Relaxed crystal structures

CsSrCl3 (Imma), relaxed in r2SCAN:
{"group": "Imma", "cell": {"a": 7.912, "b": 11.187, "c": 8.073}, "sites": [["Cs", "4e", 0, 0.25, 0.5091], ["Sr", "4a", 0, 0, 0], ["Cl", "4e", 0, 0.25, 0.0763], ["Cl", "8g", 0.25, -0.0422, 0.25]]}

CsBaCl3 (Imma), relaxed in r2SCAN+rVV10:
{"group": "Imma", "cell": {"a": 8.119, "b": 11.516, "c": 8.413}, "sites": [["Cs", "4e", 0, 0.25, 0.5185], ["Ba", "4a", 0, 0, 0], ["Cl", "4e", 0, 0.25, 0.1115], ["Cl", "8g", 0.25, -0.0659, 0.25]]}

CsBaCl3 (P4/nmm), relaxed in r2SCAN+rVV10:
{"group": "P4/nmm", "origin": 2, "cell": {"a": 5.34, "c": 11.545}, "sites": [["Cs", "2c", 0.25, 0.25, 0.5194], ["Ba", "2c", 0.25, 0.25, 0.1522], ["Cl", "2a", 0.75, 0.25, 0], ["Cl", "4f", 0.75, 0.25, 0.3105]]}
